Relaxed crystal structures

SrMoTeO6 (P-421m), relaxed in r2SCAN:
{"group": "P-42_1m", "cell": {"a": 5.466, "c": 9.286}, "sites": [["Sr", "2a", 0, 0, 0], ["Mo", "2c", 0, 0.5, 0.3199], ["Te", "2c", 0, 0.5, 0.7286], ["O", "4e", 0.2096, 0.7096, 0.2193], ["O", "4e", 0.1816, 0.6816, 0.859], ["O", "4e", 0.3246, 0.8246, 0.5671]]}

SrPbMoO5 (C2/m), relaxed in r2SCAN:
{"group": "C2/m", "cell": {"a": 13.446, "b": 6.016, "c": 7.193, "beta": 110.3}, "sites": [["Sr", "4i", 0.1498, 0, 0.0997], ["Pb", "4i", 0.497, 0, 0.2387], ["Mo", "4i", 0.183, 0, 0.639], ["O", "4i", 0.0848, 0, 0.4015], ["O", "4i", 0.3065, 0, 0.6051], ["O", "8j", 0.1783, 0.2326, 0.7888], ["O", "4g", 0, 0.2634, 0]]}

K2Sr2Mo3O12 (P1), relaxed in r2SCAN:
{"group": "P1", "cell": {"a": 7.338, "b": 7.705, "c": 7.21, "alpha": 92.74, "beta": 91.27, "gamma": 120.4}, "sites": [["K", "1a", 0.585, 0.02, 0.02], ["K", "1a", -0.0709, -0.1013, 0.556], ["Sr", "1a", -0.0993, 0.4102, 0.5905], ["Sr", "1a", 0.4309, 0.4218, 0.2909], ["Mo", "1a", 0.4701, -0.0699, 0.4854], ["Mo", "1a", 0.0173, 0.5695, 0.1559], ["Mo", "1a", 0.4105, 0.4226, 0.8003], ["O", "1a", 0.6672, 0.0368, 0.6699], ["O", "1a", 0.2188, 0.7788, 0.5771], ["O", "1a", 0.5582, 0.7921, 0.35], ["O", "1a", 0.5166, 0.1564, 0.3873], ["O", "1a", 0.8174, 0.5698, 0.2908], ["O", "1a", 0.0778, 0.4023, 0.2711], ["O", "1a", 0.227, 0.8181, 0.173], ["O", "1a", 0.9175, 0.4725, -0.0725], ["O", "1a", 0.4085, 0.2503, 0.9537], ["O", "1a", 0.4162, 0.6109, 0.9496], ["O", "1a", 0.1826, 0.3075, 0.6418], ["O", "1a", 0.6299, 0.522, 0.6544]]}

K2Sr2Mo3O12 (P1), no spin, relaxed in r2SCAN:
{"group": "P1", "cell": {"a": 7.061, "b": 5.55, "c": 9.896, "alpha": 80.98, "beta": 92.9, "gamma": 69.99}, "sites": [["K", "1a", 0.561, 0.72, 0.147], ["K", "1a", 0.4455, 0.1258, 0.7686], ["Sr", "1a", 0.1352, 0.4273, 0.2705], ["Sr", "1a", 0.8828, 0.4264, 0.5995], ["Mo", "1a", -0.029, 0.0636, -0.0103], ["Mo", "1a", 0.7152, 0.0943, 0.3884], ["Mo", "1a", 0.3043, 0.7494, 0.5487], ["O", "1a", 0.8136, 0.3444, 0.3422], ["O", "1a", 0.8941, 0.7846, 0.3774], ["O", "1a", 0.493, 0.1423, 0.2798], ["O", "1a", 0.6838, 0.0954, 0.5634], ["O", "1a", 0.1567, 0.5954, 0.6399], ["O", "1a", 0.1882, 0.0971, 0.5169], ["O", "1a", 0.5352, 0.657, 0.6569], ["O", "1a", 0.3579, 0.6337, 0.3941], ["O", "1a", 1.163, 0.7779, 0.0839], ["O", "1a", 0.9546, 0.3248, 0.0756], ["O", "1a", 0.0398, 1.141, 0.8224], ["O", "1a", 0.735, 1.0206, 0.9805]]}

SrCrMoO7 (C2/m), relaxed in r2SCAN:
{"group": "C2/m", "cell": {"a": 14.99, "b": 8.861, "c": 5.105, "beta": 89.16}, "sites": [["Sr", "4g", 0, 0.2492, 0], ["Mo", "4i", 0.1392, 0, 0.4697], ["Cr", "4i", 0.3676, 0, 0.4929], ["O", "4i", 0.2557, 0, 0.5986], ["O", "4i", 0.0622, 0, 0.7348], ["O", "4i", 0.4314, 0, 0.7479], ["O", "8j", 0.1239, 0.1556, 0.2719], ["O", "8j", 0.3856, 0.1464, 0.3153]]}

SrCr2O7 (Cmme), no spin, relaxed in r2SCAN:
{"group": "Cmme", "cell": {"a": 8.953, "b": 14.581, "c": 4.956}, "sites": [["Sr", "4a", 0.25, 0, 0], ["Cr", "8m", 0, 0.1377, 0.4861], ["O", "4g", 0, 0.25, 0.6089], ["O", "8m", 0, 0.0686, 0.745], ["O", "16o", 0.1448, 0.1214, 0.3024]]}

SrMo2O7 (C2), relaxed in r2SCAN:
{"group": "C2", "cell": {"a": 8.186, "b": 8.992, "c": 5.738, "beta": 101.71}, "sites": [["Sr", "2a", 0, 0.32, 0], ["Mo", "4c", 0.1955, -0.0414, 0.4205], ["O", "2b", 0, 0.8795, 0.5], ["O", "4c", 0.3459, -0.017, 0.6776], ["O", "4c", 0.1464, 0.1301, 0.2841], ["O", "4c", 0.271, 0.8435, 0.2242]]}

SrCrMoO7 (Aem2), relaxed in r2SCAN:
{"group": "Aem2", "cell": {"a": 5.109, "b": 8.819, "c": 15.006}, "sites": [["Sr", "4a", 0, 0, 0], ["Mo", "4c", 0.4826, 0.25, 0.1394], ["Cr", "4c", 0.4817, 0.25, 0.3673], ["O", "4c", 0.6012, 0.25, 0.2578], ["O", "4c", 0.7501, 0.25, 0.0656], ["O", "4c", 0.7303, 0.25, 0.4358], ["O", "8d", 0.2858, 0.4065, 0.1213], ["O", "8d", 0.3021, 0.3966, 0.3818]]}
